Relaxed surfaces of SrAu2S2 (I41/amd)

Miller indices refer to the conventional cell with roughly a = 6.3 Å, c = 12.4 Å. A slab's termination, or an adsorbate's site, needn't be the most stable one. Unless it was free, the lattice is the bulk crystal's, which may come from another functional.

A (103) slab (24 Au, 24 S and 12 Sr atoms), relaxed in r2SCAN:
60
Lattice="11.6889 0 0 3.3174 12.0042 0 0 0 25.846" pbc="T T F"
S 12.646 11.252 7.869
S 10.565 5.076 8.131
Au 8.232 1.157 8.665
S 3.022 4.098 8.654
S 4.938 9.978 8.713
Sr 2.05 1.215 9.227
Au 5.158 3.433 9.178
Sr 3.567 7.165 9.208
Au 7.062 9.324 9.342
Au 11.839 6.395 9.523
Au 12.705 9.586 9.494
Au 10.715 0.149 9.583
Au 11.068 3.406 9.621
S 7.301 2.931 9.803
Sr 8.328 5.857 9.88
S 9.197 8.674 9.929
Sr 9.522 11.502 10.203
Au 2.69 4.2 10.958
S 13.015 7.804 10.95
Au 4.451 10.129 10.982
S 11.589 1.679 11.097
S 5.578 6.578 11.363
S 3.756 0.542 11.569
Sr 8.838 2.313 12.276
Sr 10.444 8.286 12.542
S 9.577 5.334 12.577
S 11.24 11.343 12.588
Au 6.023 4.827 12.814
Au 5.132 1.812 12.923
Au 11.803 4.816 12.924
Au 6.791 7.814 12.923
Au 13.468 10.812 12.922
Au 7.559 10.801 13.032
S 2.342 4.285 13.258
Sr 3.139 7.342 13.304
S 4.005 10.294 13.27
Sr 1.427 1.311 13.57
S 6.509 3.082 14.277
S 8.004 9.05 14.483
S 10.364 1.945 14.749
Au 9.131 5.499 14.864
S 12.256 7.824 14.896
Au 10.892 11.428 14.888
Sr 4.06 4.126 15.643
S 4.385 6.954 15.917
S 2.964 0.693 16.043
Sr 5.254 9.771 15.966
Au 10.886 0.218 16.225
Au 11.238 3.475 16.263
Au 13.432 9.233 16.323
Au 12.566 6.042 16.352
Au 6.52 6.304 16.505
Sr 8.214 2.409 16.619
Sr 10.015 8.463 16.638
Au 5.107 0.191 16.668
S 8.644 5.65 17.133
Au 2.033 2.467 17.181
S 10.56 11.53 17.192
S 3.017 10.552 17.715
S 12.625 4.376 17.977

A (103) slab (12 Au, 12 S and 6 Sr atoms), relaxed in r2SCAN with the first 12 atoms held:
30
Lattice="6.2271 0 0 -3.1135 11.2666 0 0 0 25.5258" pbc="T T F"
S 1.557 10.585 10.862
Au 1.557 1.412 11.182
S 4.67 3.506 11.502
S -1.557 7.849 12.373
Sr 1.557 7.926 12.488
Au 0 4.464 12.923
Au 3.114 4.464 12.923
Au -1.557 10.098 12.923
Sr 4.67 1.002 13.358
S 1.557 1.08 13.473
S 1.557 5.423 14.344
Au -1.557 7.516 14.664
S -1.578 9.238 7.692
Au 3.079 7.672 8.44
S 1.505 1.916 8.885
Sr 4.544 1.671 9.223
Au 1.607 4.169 9.31
Au -0.038 9.752 9.371
Au 3.3 10.281 9.364
S 1.645 6.423 9.763
Sr -1.291 6.073 10.155
S 1.564 9.649 14.807
S 4.693 2.546 15.815
Sr 1.577 2.541 16.046
Au -0.007 10.507 16.311
Au 3.138 10.507 16.31
Au 4.671 4.776 16.359
Sr 1.545 7.434 16.618
S -1.569 7.024 16.934
S 1.565 0.138 17.757

A (100) slab (16 Au, 16 S and 8 Sr atoms), relaxed in r2SCAN:
40
Lattice="6.2271 0 0 0 12.6 0 0 0 27.8541" pbc="T T F"
Au 4.67 3.99 8.699
S 1.557 11.27 8.953
S 4.67 1.59 9.069
S 4.67 7.946 9.108
Au 0.004 6.22 9.165
Au 3.11 6.22 9.165
Sr 4.67 11.006 9.301
S 1.557 4.514 9.388
Sr 1.557 1.534 9.56
Au 1.557 9.479 10.409
Au 4.67 2.737 11.157
S 1.557 7.747 11.995
Sr 4.67 7.778 12.145
S 4.67 10.877 12.285
Au 3.129 0.013 12.395
Au 6.212 0.013 12.395
Sr 1.557 4.732 12.461
S 4.67 4.67 12.539
S 1.557 1.703 12.593
Au 1.557 9.341 13.663
Au 4.67 3.042 14.191
S 4.67 8.003 15.261
S 1.557 10.97 15.315
Sr 4.67 11.032 15.393
Au 0.015 6.313 15.459
Au 3.098 6.313 15.459
S 1.557 4.577 15.569
Sr 1.557 1.478 15.709
S 4.67 1.447 15.859
Au 1.557 9.037 16.698
Au 4.67 3.179 17.445
Sr 4.67 7.834 18.294
S 4.67 10.814 18.466
Sr 1.557 4.706 18.554
S 1.557 1.646 18.746
Au 3.118 12.52 18.689
Au 6.223 12.52 18.689
S 1.557 7.89 18.785
S 4.67 4.97 18.901
Au 1.557 10.29 19.155

A (102) slab (40 Au, 40 S and 20 Sr atoms), relaxed in r2SCAN with the first 36 atoms held:
100
Lattice="6.2271 0 0 0 35.4325 0 0 0 26.6669" pbc="T T F"
S 4.67 9.931 12.129
S 4.67 14.36 12.129
S 4.67 27.647 12.129
S 4.67 32.076 12.129
Sr 1.557 1.172 12.226
Au 1.557 7.815 12.226
Sr 1.557 14.459 12.226
Au 4.67 16.673 12.226
Sr 1.557 18.888 12.226
Au 1.557 25.532 12.226
Sr 1.557 32.175 12.226
Au 4.67 34.39 12.226
S 4.67 1.27 12.324
S 4.67 5.699 12.324
S 4.67 18.987 12.324
S 4.67 23.416 12.324
Au 0 11.15 13.333
Au 3.114 11.15 13.333
Au 0 28.866 13.333
Au 3.114 28.866 13.333
S 1.557 3.313 14.343
S 1.557 16.601 14.343
S 1.557 21.03 14.343
S 1.557 34.317 14.343
Sr 4.67 3.412 14.441
Au 1.557 5.627 14.441
Sr 4.67 7.841 14.441
Au 4.67 14.485 14.441
Sr 4.67 21.128 14.441
Au 1.557 23.343 14.441
Sr 4.67 25.557 14.441
Au 4.67 32.201 14.441
S 1.557 7.94 14.538
S 1.557 12.369 14.538
S 1.557 25.656 14.538
S 1.557 30.085 14.538
S 4.667 14.533 7.649
S 4.667 32.249 7.649
S 4.666 1.544 7.671
Au 4.672 3.86 7.695
S 4.681 6.173 7.684
S 4.666 19.26 7.671
Au 4.672 21.577 7.695
S 4.681 23.889 7.684
Sr 1.551 0.865 8.067
Sr 1.566 5.659 8.089
Sr 1.551 18.581 8.067
Sr 1.566 23.375 8.089
Au 3.134 15.683 8.913
Au 6.2 15.683 8.913
Au 3.134 33.399 8.913
Au 6.2 33.399 8.913
Sr 4.66 12.535 9.846
Sr 4.66 30.251 9.846
S 1.556 3.291 9.857
S 1.566 7.92 9.911
S 1.556 21.008 9.857
S 1.566 25.637 9.911
Au 4.67 1.452 9.996
Au 1.556 10.247 9.959
S 1.545 12.526 9.979
Au 4.67 19.169 9.996
Au 1.556 27.963 9.959
S 1.545 30.243 9.979
Sr 4.68 7.68 10.168
S 1.554 16.757 10.25
Sr 4.68 25.396 10.168
S 1.554 34.473 10.25
Au 3.131 4.496 11.063
Au 6.209 4.492 11.066
Au 3.131 22.212 11.063
Au 6.209 22.208 11.066
Au 6.192 0.11 15.534
Au 6.192 17.827 15.534
Au 3.133 0.096 15.555
Au 3.133 17.812 15.555
S 5.189 5.51 16.373
Sr 1.384 10.113 16.417
Sr 1.553 14.78 16.442
S 5.189 23.226 16.373
Sr 1.384 27.829 16.417
Sr 1.553 32.496 16.442
Au 2.214 3.981 16.574
Au 2.214 21.697 16.574
S 4.657 1.392 16.672
S 4.657 19.108 16.672
S 4.581 9.8 16.799
Au 4.574 12.115 16.828
S 4.66 14.414 16.775
S 4.581 27.517 16.799
Au 4.574 29.831 16.828
S 4.66 32.13 16.775
Au 0.588 6.194 17.871
Au 0.588 23.91 17.871
Au 3.594 5.78 18.001
Au 3.594 23.496 18.001
Au 3.31 8.561 18.313
Au 3.31 26.277 18.313
S 2.121 6.907 19.464
S 2.121 24.623 19.464

A (105) slab (40 Au, 40 S and 20 Sr atoms), relaxed in r2SCAN with the first 38 atoms held:
100
Lattice="12.4541 0 0 -3.1135 16.7941 0 0 0 27.0798" pbc="T T F"
S -1.557 14.551 11.625
S 4.67 14.551 11.625
Sr 1.557 4.659 12.08
Sr 7.784 4.659 12.08
S 4.67 4.711 12.209
S 10.897 4.711 12.209
Au 0 8.136 12.372
Au 3.114 8.136 12.372
Au 6.227 8.136 12.372
Au 9.341 8.136 12.372
Au 1.557 16.533 12.372
Au 7.784 16.533 12.372
S 1.557 11.561 12.535
S 7.784 11.561 12.535
Sr -1.557 11.613 12.664
Sr 4.67 11.613 12.664
S 1.557 1.72 13.119
S 7.784 1.72 13.119
Au 1.557 13.647 13.54
Au 7.784 13.647 13.54
S -1.557 8.779 13.96
S 4.67 8.779 13.96
Sr -1.557 15.68 14.416
Sr 4.67 15.68 14.416
S 1.557 15.732 14.544
S 7.784 15.732 14.544
Au 0 2.363 14.708
Au 3.114 2.363 14.708
Au 6.227 2.363 14.708
Au 9.341 2.363 14.708
Au 1.557 10.76 14.708
Au 7.784 10.76 14.708
S 1.557 5.788 14.871
S 7.784 5.788 14.871
Sr 4.67 5.84 15
Sr 10.897 5.84 15
S -1.557 12.742 15.455
S 4.67 12.742 15.455
S 4.892 6.213 7.791
S 10.972 6.489 7.895
Sr 7.895 5.983 8.225
Sr 1.887 6.022 8.27
S 7.731 13.324 8.391
S 1.566 13.376 8.411
Au 4.694 8.31 8.757
Au -1.469 8.57 8.926
Au 5.911 11.857 8.86
S 2.187 3.323 9.18
S 8.111 3.417 9.306
Au -0.06 3.62 9.342
Au 6.038 2.435 9.535
Sr 1.468 10.756 9.695
S 4.421 10.359 9.76
S -1.425 10.683 9.845
Sr 8.231 10.344 9.908
Au 4.827 5.398 9.984
Au 3.12 13.942 10.006
Au 0.027 13.999 10.013
Au 10.85 5.709 10.088
Au 9.258 13.804 10.134
S 11.044 0.534 10.18
S 4.602 0.564 10.162
Au 6.443 14.258 10.174
Sr 1.613 0.551 10.318
Sr 8.111 0.443 10.389
S 1.565 7.535 10.756
S 7.783 7.482 10.77
Au 10.859 2.56 11.312
Au 4.368 2.463 11.714
Au 7.472 8.035 15.36
Au 1.468 7.947 15.743
S 10.895 2.936 16.326
S 4.679 3.037 16.308
Sr -1.247 10.098 16.709
Sr 4.713 9.949 16.76
S 7.702 9.936 16.916
S 1.666 9.958 16.901
Au 1.49 4.81 17.001
Au 2.928 12.955 16.953
Au 0.092 13.464 16.958
Au 7.874 5.087 17.094
Au 6.226 13.348 17.069
Au 9.317 13.298 17.072
Sr 4.24 0.175 17.164
S -1.684 16.619 17.229
S 7.985 0.104 17.315
Sr 7.857 16.544 17.381
Au 9.151 8.082 17.537
Au 3.018 6.944 17.707
S -1.261 7.047 17.778
S 5.267 7.19 17.924
Au 1.495 1.934 18.156
Au 3.393 15.394 18.232
Au 7.879 2.163 18.327
S 1.612 13.893 18.71
S 7.776 13.923 18.668
Sr 10.911 4.46 18.825
Sr 4.892 4.528 18.853
S 1.58 4.013 19.187
S 7.884 4.272 19.288
